Relaxed structures from a DFT study of Hf(NEtMe)4 adsorbed on Si0.5Ge0.5(100)-(2×1), with one Cl on each dimer atom

They can include metastable forms and reference structures, such as a clean host or a free molecule. Learned potentials proposed many of the starting structures, and made any amorphous part.

A slab (Cl16Ge56H32Si56), relaxed in r2SCAN+rVV10 with the first 64 atoms held:
160
Lattice="15.6507 0 0 0 15.6507 0 0 0 28" pbc="T T F"
H 3.107 1.948 5.04
H 12.512 1.946 5.008
H 0.803 1.963 5.042
H 4.72 1.97 5.039
H 7.02 1.961 5.039
H 8.599 1.957 5.013
H 10.968 1.97 5.013
H 14.876 1.956 5.012
H 0.782 5.863 5
H 3.145 5.868 5.019
H 4.719 5.871 5.035
H 7.013 5.864 5.027
H 8.603 5.864 5.006
H 10.963 5.868 5.009
H 12.541 5.868 5.04
H 14.838 5.865 5.027
H 0.774 9.782 5.013
H 3.142 9.795 5.013
H 4.686 9.771 5.008
H 7.051 9.782 5.012
H 8.629 9.788 5.042
H 10.932 9.774 5.04
H 12.545 9.795 5.039
H 14.845 9.786 5.039
H 0.778 13.689 5.006
H 3.138 13.694 5.009
H 4.716 13.693 5.04
H 7.013 13.69 5.027
H 8.608 13.689 5
H 10.97 13.694 5.019
H 12.544 13.696 5.035
H 14.838 13.69 5.027
Si 1.956 1.956 5.954
Si 5.869 1.956 5.954
Ge 9.782 1.956 5.954
Ge 13.694 1.956 5.954
Ge 1.956 5.869 5.954
Si 5.869 5.869 5.954
Ge 9.782 5.869 5.954
Si 13.694 5.869 5.954
Ge 1.956 9.782 5.954
Ge 5.869 9.782 5.954
Si 9.782 9.782 5.954
Si 13.694 9.782 5.954
Ge 1.956 13.694 5.954
Si 5.869 13.694 5.954
Ge 9.782 13.694 5.954
Si 13.694 13.694 5.954
Ge 1.956 0 7.337
Si 5.869 0 7.337
Si 9.782 0 7.337
Si 13.694 0 7.337
Si 1.956 3.913 7.337
Ge 5.869 3.913 7.337
Ge 9.782 3.913 7.337
Ge 13.694 3.913 7.337
Si 1.956 7.825 7.337
Si 5.869 7.825 7.337
Ge 9.782 7.825 7.337
Si 13.694 7.825 7.337
Ge 1.956 11.738 7.337
Ge 5.869 11.738 7.337
Si 9.782 11.738 7.337
Ge 13.694 11.738 7.337
Ge 7.823 0.003 8.717
Ge 0.023 3.917 8.736
Si 11.742 3.935 8.71
Si 3.893 3.961 8.698
Si 3.915 7.769 8.668
Si 11.767 7.795 8.682
Ge 15.649 7.827 8.718
Ge 7.849 11.742 8.735
Si 3.917 11.76 8.71
Si 11.719 11.785 8.698
Si 3.941 15.621 8.681
Si 11.741 15.594 8.668
Ge 7.82 3.952 8.78
Ge 7.793 7.795 8.757
Ge 15.645 11.776 8.78
Ge 15.618 15.621 8.757
Ge 11.764 1.931 9.987
Ge 3.943 1.954 9.988
Ge 3.939 9.756 9.987
Ge 11.769 9.778 9.988
Si 7.8 1.962 10.061
Si 15.626 1.956 10.059
Si 3.942 5.874 10.123
Si 7.8 9.78 10.059
Si 15.626 9.786 10.062
Si 11.768 13.699 10.121
Si 7.79 5.879 10.217
Ge 11.76 5.874 10.157
Ge 15.637 5.874 10.21
Ge 3.935 13.7 10.155
Ge 7.812 13.7 10.208
Si 15.616 13.704 10.216
Ge 1.95 1.933 11.366
Si 5.877 1.938 11.376
Ge 9.773 1.954 11.367
Si 13.7 1.965 11.376
Ge 1.948 9.777 11.368
Si 5.875 9.79 11.376
Ge 9.776 9.757 11.365
Si 13.703 9.763 11.376
Ge 2.013 5.872 11.593
Si 5.844 5.894 11.568
Ge 9.759 5.9 11.614
Si 13.687 5.867 11.631
Ge 1.934 13.726 11.612
Si 5.861 13.694 11.629
Ge 9.838 13.698 11.59
Si 13.67 13.718 11.566
Si 5.881 0.088 12.849
Si 13.719 0.097 12.824
Si 13.668 3.819 12.848
Si 5.894 7.924 12.828
Si 13.706 7.912 12.848
Si 5.844 11.647 12.844
Si 1.932 0.103 12.894
Ge 9.769 0.086 12.933
Ge 1.984 3.816 12.921
Ge 5.834 3.836 12.864
Ge 9.818 3.83 12.925
Ge 1.946 7.911 12.938
Si 9.757 7.929 12.896
Ge 9.813 11.641 12.916
Ge 1.992 11.656 12.925
Ge 13.66 11.661 12.865
Ge 3.917 0.732 14.091
Si 7.778 0.667 14.125
Si 15.634 0.659 14.079
Ge 11.795 0.77 14.113
Ge 7.812 3.136 14.133
Ge 15.606 3.131 14.096
Si 11.79 3.231 14.128
Si 7.81 8.492 14.082
Si 15.603 8.492 14.125
Ge 3.972 8.602 14.118
Ge 11.743 8.556 14.092
Ge 7.784 10.964 14.092
Ge 15.638 10.959 14.134
Si 3.966 11.063 14.126
Si 3.923 3.192 14.151
Si 11.748 11.017 14.151
Cl 11.808 3.941 16.046
Cl 7.792 7.769 15.998
Cl 15.558 7.777 16.042
Cl 3.991 11.783 16.04
Cl 7.746 15.6 16.041
Cl 15.613 15.573 15.99
Cl 11.831 0.024 16.142
Cl 15.582 3.822 16.145
Cl 3.946 3.873 16.079
Cl 11.755 7.778 16.111
Cl 7.768 11.671 16.136
Cl 11.766 11.705 16.075
Cl 3.929 15.611 16.112
Cl 7.793 3.838 16.177
Cl 4.01 7.876 16.154
Cl 15.627 11.643 16.184

The free adsorbate (C12H32HfN4), relaxed in r2SCAN+rVV10:
49
C12H32HfN4
Hf -0.189 -0.062 -0.168
C 3.763 -0.775 0.838
C 2.419 -1.496 0.882
N 1.526 -1.152 -0.212
C 1.916 -1.746 -1.478
H 4.305 -0.988 -0.084
H 3.616 0.306 0.903
H 4.395 -1.084 1.674
H 1.916 -1.254 1.822
H 2.594 -2.585 0.885
H 1.154 -1.55 -2.242
H 2.865 -1.353 -1.866
H 2.017 -2.838 -1.394
C 0.697 1.412 3.592
C -0.412 1.456 2.543
N -0.584 0.214 1.81
C -1.16 -0.85 2.609
H 1.653 1.169 3.122
H 0.496 0.663 4.359
H 0.794 2.378 4.09
H -1.36 1.738 3.032
H -0.183 2.252 1.825
H -0.504 -1.17 3.43
H -1.35 -1.732 1.99
H -2.122 -0.55 3.052
C 2.11 1.782 -2.194
C 0.849 2.549 -1.847
N -0.08 1.755 -1.076
C -1.328 2.459 -0.832
H 1.876 0.915 -2.816
H 2.61 1.421 -1.293
H 2.807 2.415 -2.746
H 1.112 3.465 -1.292
H 0.363 2.892 -2.775
H -2.012 1.851 -0.22
H -1.86 2.699 -1.764
H -1.172 3.401 -0.284
C -4.074 -0.776 -1.321
C -2.677 -0.763 -1.939
N -1.626 -1.223 -1.049
C -1.683 -2.649 -0.791
H -4.813 -0.388 -2.026
H -4.097 -0.157 -0.421
H -4.38 -1.785 -1.043
H -2.44 0.257 -2.26
H -2.684 -1.378 -2.854
H -1.706 -3.224 -1.73
H -2.561 -2.951 -0.203
H -0.795 -2.969 -0.237
